Relaxed structures from a DFT study of AlH2 adsorbed on Ir(111)

They can include metastable forms and reference structures, such as a clean host or a free molecule. Learned potentials proposed many of the starting structures, and made any amorphous part.

A slab (AlH2Ir96), relaxed in rev-vdW-DF2 with the first 64 atoms held:
99
Lattice="10.9144 0 0 -5.4572 9.4522 0 0 0 27.5" pbc="T T F"
Ir 1.364 0.788 6
Ir 4.093 0.788 6
Ir 6.822 0.788 6
Ir 9.55 0.788 6
Ir 0 3.151 6
Ir 2.729 3.151 6
Ir 5.457 3.151 6
Ir 8.186 3.151 6
Ir -1.364 5.514 6
Ir 1.364 5.514 6
Ir 4.093 5.514 6
Ir 6.822 5.514 6
Ir -2.729 7.877 6
Ir 0 7.877 6
Ir 2.729 7.877 6
Ir 5.457 7.877 6
Ir 0 0 8.228
Ir 2.729 0 8.228
Ir 5.457 0 8.228
Ir 8.186 0 8.228
Ir -1.364 2.363 8.228
Ir 1.364 2.363 8.228
Ir 4.093 2.363 8.228
Ir 6.822 2.363 8.228
Ir -2.729 4.726 8.228
Ir 0 4.726 8.228
Ir 2.729 4.726 8.228
Ir 5.457 4.726 8.228
Ir -4.093 7.089 8.228
Ir -1.364 7.089 8.228
Ir 1.364 7.089 8.228
Ir 4.093 7.089 8.228
Ir 0 1.575 10.456
Ir 2.729 1.575 10.456
Ir 5.457 1.575 10.456
Ir 8.186 1.575 10.456
Ir -1.364 3.938 10.456
Ir 1.364 3.938 10.456
Ir 4.093 3.938 10.456
Ir 6.822 3.938 10.456
Ir -2.729 6.301 10.456
Ir 0 6.301 10.456
Ir 2.729 6.301 10.456
Ir 5.457 6.301 10.456
Ir -4.093 8.665 10.456
Ir -1.364 8.665 10.456
Ir 1.364 8.665 10.456
Ir 4.093 8.665 10.456
Ir 1.364 0.788 12.684
Ir 4.093 0.788 12.684
Ir 6.822 0.788 12.684
Ir 9.55 0.788 12.684
Ir 0 3.151 12.684
Ir 2.729 3.151 12.684
Ir 5.457 3.151 12.684
Ir 8.186 3.151 12.684
Ir -1.364 5.514 12.684
Ir 1.364 5.514 12.684
Ir 4.093 5.514 12.684
Ir 6.822 5.514 12.684
Ir -2.729 7.877 12.684
Ir 0 7.877 12.684
Ir 2.729 7.877 12.684
Ir 5.457 7.877 12.684
Ir 0.013 0.014 14.921
Ir 2.722 0.003 14.893
Ir 8.196 -0.001 14.895
Ir -1.345 2.358 14.919
Ir 1.368 2.359 14.935
Ir 4.088 2.361 14.894
Ir 6.827 2.358 14.908
Ir -2.721 4.72 14.907
Ir 0.001 4.711 14.895
Ir 2.732 4.709 14.898
Ir 5.454 4.719 14.904
Ir -4.091 7.096 14.905
Ir -1.36 7.088 14.905
Ir 1.367 7.082 14.896
Ir 4.096 7.089 14.905
Ir 0.001 9.449 14.896
Ir 2.801 1.531 17.128
Ir 5.469 1.565 17.082
Ir 8.169 1.564 17.078
Ir 4.114 3.936 17.083
Ir 6.827 3.932 17.084
Ir -1.374 3.953 17.082
Ir 1.369 3.995 17.123
Ir -2.72 6.295 17.083
Ir 0.011 6.299 17.08
Ir 2.737 6.295 17.083
Ir 5.468 6.291 17.082
Ir -4.072 8.631 17.082
Ir 4.089 8.635 17.077
Ir -1.351 8.653 17.083
Ir 1.374 8.653 17.076
Ir -0.041 1.543 17.225
H -0.315 1.377 18.817
Al 1.493 2.417 19.049
H 1.537 2.446 20.628

A slab (AlH2Ir96), relaxed in rev-vdW-DF2 with the first 64 atoms held:
99
Lattice="10.9144 0 0 -5.4572 9.4522 0 0 0 27.5" pbc="T T F"
Ir 1.364 0.788 6
Ir 4.093 0.788 6
Ir 6.822 0.788 6
Ir 9.55 0.788 6
Ir 0 3.151 6
Ir 2.729 3.151 6
Ir 5.457 3.151 6
Ir 8.186 3.151 6
Ir -1.364 5.514 6
Ir 1.364 5.514 6
Ir 4.093 5.514 6
Ir 6.822 5.514 6
Ir -2.729 7.877 6
Ir 0 7.877 6
Ir 2.729 7.877 6
Ir 5.457 7.877 6
Ir 0 0 8.228
Ir 2.729 0 8.228
Ir 5.457 0 8.228
Ir 8.186 0 8.228
Ir -1.364 2.363 8.228
Ir 1.364 2.363 8.228
Ir 4.093 2.363 8.228
Ir 6.822 2.363 8.228
Ir -2.729 4.726 8.228
Ir 0 4.726 8.228
Ir 2.729 4.726 8.228
Ir 5.457 4.726 8.228
Ir -4.093 7.089 8.228
Ir -1.364 7.089 8.228
Ir 1.364 7.089 8.228
Ir 4.093 7.089 8.228
Ir 0 1.575 10.456
Ir 2.729 1.575 10.456
Ir 5.457 1.575 10.456
Ir 8.186 1.575 10.456
Ir -1.364 3.938 10.456
Ir 1.364 3.938 10.456
Ir 4.093 3.938 10.456
Ir 6.822 3.938 10.456
Ir -2.729 6.301 10.456
Ir 0 6.301 10.456
Ir 2.729 6.301 10.456
Ir 5.457 6.301 10.456
Ir -4.093 8.665 10.456
Ir -1.364 8.665 10.456
Ir 1.364 8.665 10.456
Ir 4.093 8.665 10.456
Ir 1.364 0.788 12.684
Ir 4.093 0.788 12.684
Ir 6.822 0.788 12.684
Ir 9.55 0.788 12.684
Ir 0 3.151 12.684
Ir 2.729 3.151 12.684
Ir 5.457 3.151 12.684
Ir 8.186 3.151 12.684
Ir -1.364 5.514 12.684
Ir 1.364 5.514 12.684
Ir 4.093 5.514 12.684
Ir 6.822 5.514 12.684
Ir -2.729 7.877 12.684
Ir 0 7.877 12.684
Ir 2.729 7.877 12.684
Ir 5.457 7.877 12.684
Ir -1.362 2.362 14.899
Ir 1.367 2.371 14.897
Ir 4.098 2.361 14.901
Ir 6.826 2.355 14.893
Ir -2.72 4.726 14.893
Ir 0.014 4.742 14.917
Ir 2.725 4.732 14.897
Ir 5.46 4.724 14.893
Ir -4.089 7.086 14.901
Ir -1.343 7.087 14.911
Ir 1.369 7.086 14.934
Ir 4.086 7.09 14.897
Ir -2.719 9.447 14.901
Ir 0.012 9.435 14.911
Ir 2.722 9.433 14.917
Ir 5.452 9.446 14.897
Ir 0.013 1.568 17.077
Ir 2.733 1.572 17.078
Ir 5.455 1.595 17.073
Ir 8.208 1.59 17.076
Ir -1.365 3.912 17.076
Ir 1.381 3.907 17.079
Ir 4.114 3.92 17.078
Ir 6.834 3.931 17.075
Ir 2.826 6.245 17.132
Ir -2.746 6.293 17.073
Ir 5.483 6.293 17.078
Ir -4.088 8.662 17.078
Ir -1.391 8.68 17.076
Ir 4.128 8.665 17.079
Ir -0.066 6.263 17.198
Ir 1.365 8.741 17.198
H -0.273 6.2 18.84
H 1.315 8.952 18.84
Al 1.526 6.996 18.99

A slab (AlH2Ir96), relaxed in rev-vdW-DF2 with the first 64 atoms held:
99
Lattice="10.9144 0 0 -5.4572 9.4522 0 0 0 27.5" pbc="T T F"
Ir 1.364 0.788 6
Ir 4.093 0.788 6
Ir 6.822 0.788 6
Ir 9.55 0.788 6
Ir 0 3.151 6
Ir 2.729 3.151 6
Ir 5.457 3.151 6
Ir 8.186 3.151 6
Ir -1.364 5.514 6
Ir 1.364 5.514 6
Ir 4.093 5.514 6
Ir 6.822 5.514 6
Ir -2.729 7.877 6
Ir 0 7.877 6
Ir 2.729 7.877 6
Ir 5.457 7.877 6
Ir 0 0 8.228
Ir 2.729 0 8.228
Ir 5.457 0 8.228
Ir 8.186 0 8.228
Ir -1.364 2.363 8.228
Ir 1.364 2.363 8.228
Ir 4.093 2.363 8.228
Ir 6.822 2.363 8.228
Ir -2.729 4.726 8.228
Ir 0 4.726 8.228
Ir 2.729 4.726 8.228
Ir 5.457 4.726 8.228
Ir -4.093 7.089 8.228
Ir -1.364 7.089 8.228
Ir 1.364 7.089 8.228
Ir 4.093 7.089 8.228
Ir 0 1.575 10.456
Ir 2.729 1.575 10.456
Ir 5.457 1.575 10.456
Ir 8.186 1.575 10.456
Ir -1.364 3.938 10.456
Ir 1.364 3.938 10.456
Ir 4.093 3.938 10.456
Ir 6.822 3.938 10.456
Ir -2.729 6.301 10.456
Ir 0 6.301 10.456
Ir 2.729 6.301 10.456
Ir 5.457 6.301 10.456
Ir -4.093 8.665 10.456
Ir -1.364 8.665 10.456
Ir 1.364 8.665 10.456
Ir 4.093 8.665 10.456
Ir 1.364 0.788 12.684
Ir 4.093 0.788 12.684
Ir 6.822 0.788 12.684
Ir 9.55 0.788 12.684
Ir 0 3.151 12.684
Ir 2.729 3.151 12.684
Ir 5.457 3.151 12.684
Ir 8.186 3.151 12.684
Ir -1.364 5.514 12.684
Ir 1.364 5.514 12.684
Ir 4.093 5.514 12.684
Ir 6.822 5.514 12.684
Ir -2.729 7.877 12.684
Ir 0 7.877 12.684
Ir 2.729 7.877 12.684
Ir 5.457 7.877 12.684
Ir 2.747 -0.001 14.926
Ir 4.098 2.343 14.919
Ir -1.361 2.357 14.904
Ir 1.364 2.362 14.882
Ir 6.828 2.358 14.879
Ir -2.724 4.725 14.907
Ir 0.004 4.727 14.908
Ir 2.736 4.715 14.904
Ir 5.458 4.713 14.903
Ir -4.08 7.093 14.903
Ir -1.359 7.096 14.906
Ir 1.362 7.092 14.903
Ir 4.098 7.084 14.895
Ir -5.444 9.45 14.903
Ir -0.008 9.449 14.926
Ir 2.725 9.449 14.901
Ir 0.009 1.567 17.079
Ir 2.701 1.589 17.13
Ir 5.507 1.584 17.126
Ir 8.2 1.567 17.078
Ir -1.355 3.925 17.083
Ir 1.376 3.926 17.078
Ir 4.104 3.946 17.092
Ir 6.834 3.923 17.08
Ir -2.728 6.273 17.077
Ir 0.025 6.268 17.079
Ir 2.744 6.291 17.081
Ir 5.468 6.289 17.08
Ir -4.111 8.646 17.087
Ir 1.407 8.647 17.088
Ir 4.107 8.653 17.077
Ir -1.349 8.61 17.229
H -1.337 8.279 18.819
Al 4.101 0.91 19.076
H 4.107 0.949 20.655

A slab (AlH2Ir96), relaxed in rev-vdW-DF2 with the first 64 atoms held:
99
Lattice="10.9144 0 0 -5.4572 9.4522 0 0 0 27.5" pbc="T T F"
Ir 1.364 0.788 6
Ir 4.093 0.788 6
Ir 6.822 0.788 6
Ir 9.55 0.788 6
Ir 0 3.151 6
Ir 2.729 3.151 6
Ir 5.457 3.151 6
Ir 8.186 3.151 6
Ir -1.364 5.514 6
Ir 1.364 5.514 6
Ir 4.093 5.514 6
Ir 6.822 5.514 6
Ir -2.729 7.877 6
Ir 0 7.877 6
Ir 2.729 7.877 6
Ir 5.457 7.877 6
Ir 0 0 8.228
Ir 2.729 0 8.228
Ir 5.457 0 8.228
Ir 8.186 0 8.228
Ir -1.364 2.363 8.228
Ir 1.364 2.363 8.228
Ir 4.093 2.363 8.228
Ir 6.822 2.363 8.228
Ir -2.729 4.726 8.228
Ir 0 4.726 8.228
Ir 2.729 4.726 8.228
Ir 5.457 4.726 8.228
Ir -4.093 7.089 8.228
Ir -1.364 7.089 8.228
Ir 1.364 7.089 8.228
Ir 4.093 7.089 8.228
Ir 0 1.575 10.456
Ir 2.729 1.575 10.456
Ir 5.457 1.575 10.456
Ir 8.186 1.575 10.456
Ir -1.364 3.938 10.456
Ir 1.364 3.938 10.456
Ir 4.093 3.938 10.456
Ir 6.822 3.938 10.456
Ir -2.729 6.301 10.456
Ir 0 6.301 10.456
Ir 2.729 6.301 10.456
Ir 5.457 6.301 10.456
Ir -4.093 8.665 10.456
Ir -1.364 8.665 10.456
Ir 1.364 8.665 10.456
Ir 4.093 8.665 10.456
Ir 1.364 0.788 12.684
Ir 4.093 0.788 12.684
Ir 6.822 0.788 12.684
Ir 9.55 0.788 12.684
Ir 0 3.151 12.684
Ir 2.729 3.151 12.684
Ir 5.457 3.151 12.684
Ir 8.186 3.151 12.684
Ir -1.364 5.514 12.684
Ir 1.364 5.514 12.684
Ir 4.093 5.514 12.684
Ir 6.822 5.514 12.684
Ir -2.729 7.877 12.684
Ir 0 7.877 12.684
Ir 2.729 7.877 12.684
Ir 5.457 7.877 12.684
Ir 0.011 0.008 14.899
Ir 5.456 0.006 14.899
Ir 8.19 0 14.895
Ir -1.35 2.363 14.901
Ir 1.382 2.374 14.927
Ir 4.085 2.373 14.926
Ir 6.815 2.363 14.902
Ir -2.727 4.723 14.905
Ir 0.008 4.721 14.9
Ir 2.731 4.71 14.934
Ir 5.452 4.716 14.899
Ir -1.358 7.086 14.901
Ir 1.372 7.08 14.898
Ir 4.093 7.078 14.897
Ir 6.822 7.085 14.899
Ir -2.723 9.449 14.875
Ir 2.744 1.515 17.129
Ir -0.016 1.553 17.084
Ir 5.494 1.55 17.086
Ir 8.198 1.571 17.079
Ir -1.372 3.934 17.075
Ir 6.851 3.936 17.077
Ir -2.721 6.304 17.078
Ir -0.002 6.321 17.074
Ir 2.739 6.348 17.077
Ir 5.48 6.315 17.073
Ir -4.079 8.658 17.073
Ir -1.354 8.655 17.073
Ir 1.376 8.664 17.076
Ir 4.108 8.664 17.079
Ir 1.323 3.977 17.212
Ir 4.152 3.971 17.205
H 1.185 4.168 18.85
H 4.293 4.152 18.845
Al 2.732 2.958 19.046

A slab (AlH2Ir96), relaxed in rev-vdW-DF2 with the first 64 atoms held:
99
Lattice="10.9144 0 0 -5.4572 9.4522 0 0 0 27.5" pbc="T T F"
Ir 1.364 0.788 6
Ir 4.093 0.788 6
Ir 6.822 0.788 6
Ir 9.55 0.788 6
Ir 0 3.151 6
Ir 2.729 3.151 6
Ir 5.457 3.151 6
Ir 8.186 3.151 6
Ir -1.364 5.514 6
Ir 1.364 5.514 6
Ir 4.093 5.514 6
Ir 6.822 5.514 6
Ir -2.729 7.877 6
Ir 0 7.877 6
Ir 2.729 7.877 6
Ir 5.457 7.877 6
Ir 0 0 8.228
Ir 2.729 0 8.228
Ir 5.457 0 8.228
Ir 8.186 0 8.228
Ir -1.364 2.363 8.228
Ir 1.364 2.363 8.228
Ir 4.093 2.363 8.228
Ir 6.822 2.363 8.228
Ir -2.729 4.726 8.228
Ir 0 4.726 8.228
Ir 2.729 4.726 8.228
Ir 5.457 4.726 8.228
Ir -4.093 7.089 8.228
Ir -1.364 7.089 8.228
Ir 1.364 7.089 8.228
Ir 4.093 7.089 8.228
Ir 0 1.575 10.456
Ir 2.729 1.575 10.456
Ir 5.457 1.575 10.456
Ir 8.186 1.575 10.456
Ir -1.364 3.938 10.456
Ir 1.364 3.938 10.456
Ir 4.093 3.938 10.456
Ir 6.822 3.938 10.456
Ir -2.729 6.301 10.456
Ir 0 6.301 10.456
Ir 2.729 6.301 10.456
Ir 5.457 6.301 10.456
Ir -4.093 8.665 10.456
Ir -1.364 8.665 10.456
Ir 1.364 8.665 10.456
Ir 4.093 8.665 10.456
Ir 1.364 0.788 12.684
Ir 4.093 0.788 12.684
Ir 6.822 0.788 12.684
Ir 9.55 0.788 12.684
Ir 0 3.151 12.684
Ir 2.729 3.151 12.684
Ir 5.457 3.151 12.684
Ir 8.186 3.151 12.684
Ir -1.364 5.514 12.684
Ir 1.364 5.514 12.684
Ir 4.093 5.514 12.684
Ir 6.822 5.514 12.684
Ir -2.729 7.877 12.684
Ir 0 7.877 12.684
Ir 2.729 7.877 12.684
Ir 5.457 7.877 12.684
Ir 2.738 -0.001 14.895
Ir 5.47 0.014 14.921
Ir 8.18 0.004 14.893
Ir 1.37 2.358 14.908
Ir 4.112 2.358 14.918
Ir 6.825 2.359 14.935
Ir 9.546 2.361 14.894
Ir -0.003 4.719 14.903
Ir 2.736 4.719 14.907
Ir 5.458 4.711 14.895
Ir 8.189 4.709 14.898
Ir -1.361 7.089 14.905
Ir 1.367 7.096 14.905
Ir 4.098 7.088 14.905
Ir 6.824 7.082 14.896
Ir -5.456 9.449 14.896
Ir 8.259 1.532 17.127
Ir 0.012 1.565 17.081
Ir 2.712 1.564 17.078
Ir -1.343 3.936 17.083
Ir 1.37 3.932 17.084
Ir 4.083 3.953 17.082
Ir 6.826 3.995 17.123
Ir -2.72 6.295 17.082
Ir 0.011 6.291 17.082
Ir 2.737 6.295 17.082
Ir 5.468 6.3 17.08
Ir -1.369 8.635 17.077
Ir 1.385 8.631 17.082
Ir -4.083 8.653 17.076
Ir 4.106 8.653 17.083
Ir 5.415 1.542 17.225
H 5.143 1.376 18.816
Al 6.95 2.418 19.049
H 6.991 2.445 20.629
